Relaxed structures: In0.25Ga0.75As/In0.6875Al0.3125As0.625P0.375 on In0.25Ga0.75As(001)

Each layer is strained to the substrate's lattice, and an alloy is one quasirandom cell.

Bulk In0.6875Al0.3125As0.625P0.375, strained in its (001) plane (5 Al, 10 As, 11 In and 6 P atoms), relaxed in r2SCAN+rVV10:
32
Lattice="8.1459 0 0 0 8.1459 0 0 0 11.9866" pbc="T T T"
In 0.003 4.131 0.764
In 4.065 4.085 0.813
In 0.007 8.091 0.759
In 4.068 8.136 0.808
P 2.017 4.103 2.303
P 2.012 8.119 2.279
As 6.141 0.09 2.384
As 6.127 3.99 2.412
In 1.969 2.025 3.781
In 2.01 6.125 3.827
Al 6.178 2.024 3.862
In 6.13 6.128 3.892
As 4.162 1.939 5.247
P 8.052 2.035 5.34
P 4.055 6.21 5.311
P 0.013 6.108 5.404
In 4.106 4.111 6.71
Al 8.114 4.073 6.661
Al 4.1 8.101 6.7
Al 8.117 8.142 6.664
As 2.027 8.137 8.006
As 1.923 4.076 8.096
As 6.122 8.028 8.125
As 6.229 4.183 8.217
In 2.022 2.01 9.631
In 6.124 2.012 9.647
In 1.978 6.131 9.685
Al 6.173 6.128 9.707
As 4.17 6.11 11.141
As 0.011 2.03 11.237
As 4.062 2.038 11.213
P 8.046 6.121 11.161

A superlattice of the two layers (6 Al, 37 As, 17 Ga, 25 In and 11 P atoms), relaxed in r2SCAN:
96
Lattice="8.1459 0 0 0 8.1459 0 0 0 35.2634" pbc="T T T"
In 8.097 0.031 0.696
Ga 8.097 4.049 0.695
Ga 4.119 8.131 0.744
Ga 4.108 4.086 0.752
As 2.016 4.047 2.019
As 2.119 0.021 2.096
As 6.116 4.059 2.204
As 6.028 0.009 2.282
In 2.033 6.087 3.619
Ga 6.1 6.091 3.619
In 2.046 2.057 3.666
Ga 6.09 2.05 3.666
As 8.049 2.034 5.146
As 4.172 6.096 5.106
As 8.037 6.108 5.104
As 4.162 2.044 5.168
Ga 4.119 4.094 6.505
Ga 8.091 4.09 6.508
Ga 4.121 8.12 6.509
Ga 8.094 8.125 6.511
As 2.045 4.159 7.811
As 2.036 8.055 7.833
As 6.092 4.075 7.941
As 6.107 8.145 7.962
In 2.056 2.047 9.331
Ga 6.095 2.051 9.331
Ga 2.056 6.093 9.308
Ga 6.099 6.096 9.322
As 8.137 6.027 10.666
As 4.094 6.112 10.741
As 4.185 2.031 10.839
As 8.04 2.125 10.768
Ga 4.125 4.097 12.173
Ga 8.088 4.105 12.177
Ga 4.137 8.12 12.19
In 8.092 8.118 12.208
As 2.037 4.092 13.45
As 2.146 8.132 13.559
As 6.098 4.106 13.668
As 6.011 8.123 13.774
In 2.062 2.073 15.066
Ga 6.081 2.067 15.096
In 2.074 6.078 15.12
Ga 6.076 6.086 15.154
As 8.061 2.058 16.518
As 4.157 2.072 16.589
As 8.058 6.093 16.569
As 4.167 6.082 16.664
In 8.139 0.02 18.121
In 4.089 0.035 18.199
In 8.131 4.057 18.181
In 4.088 4.045 18.265
P 2.008 0.013 19.638
P 2.011 4.069 19.699
As 6.152 0.113 19.782
As 6.139 3.972 19.852
In 1.974 2.018 21.195
In 2.004 6.137 21.169
Al 6.18 2.016 21.289
In 6.137 6.14 21.273
As 4.162 1.937 22.654
P 8.057 2.031 22.742
P 4.046 6.211 22.669
P 0.024 6.11 22.771
Al 8.118 4.079 24.035
Al 8.121 8.134 24.036
In 4.103 4.123 24.091
Al 4.097 8.088 24.074
As 2.023 8.131 25.369
As 1.918 4.077 25.474
As 6.126 8.021 25.483
As 6.234 4.186 25.588
In 2.012 1.999 26.991
In 6.133 2.002 27.004
In 1.969 6.138 27.048
Al 6.181 6.135 27.066
As 4.061 2.017 28.549
As 4.17 6.132 28.471
P 8.044 6.14 28.527
As 0.011 2.011 28.611
In 0.004 4.136 30.088
In 4.056 4.091 30.081
In 0.007 8.085 30.15
In 4.064 8.132 30.151
P 2.04 4.122 31.588
As 6.094 3.994 31.677
P 2.034 8.1 31.659
As 6.114 0.081 31.754
In 2.012 2.065 33.074
Al 6.14 2.07 33.157
In 2.066 6.082 33.192
In 6.084 6.081 33.211
P 8.054 2.144 34.526
As 4.164 2.043 34.607
P 8.14 6.006 34.647
P 4.085 6.103 34.748
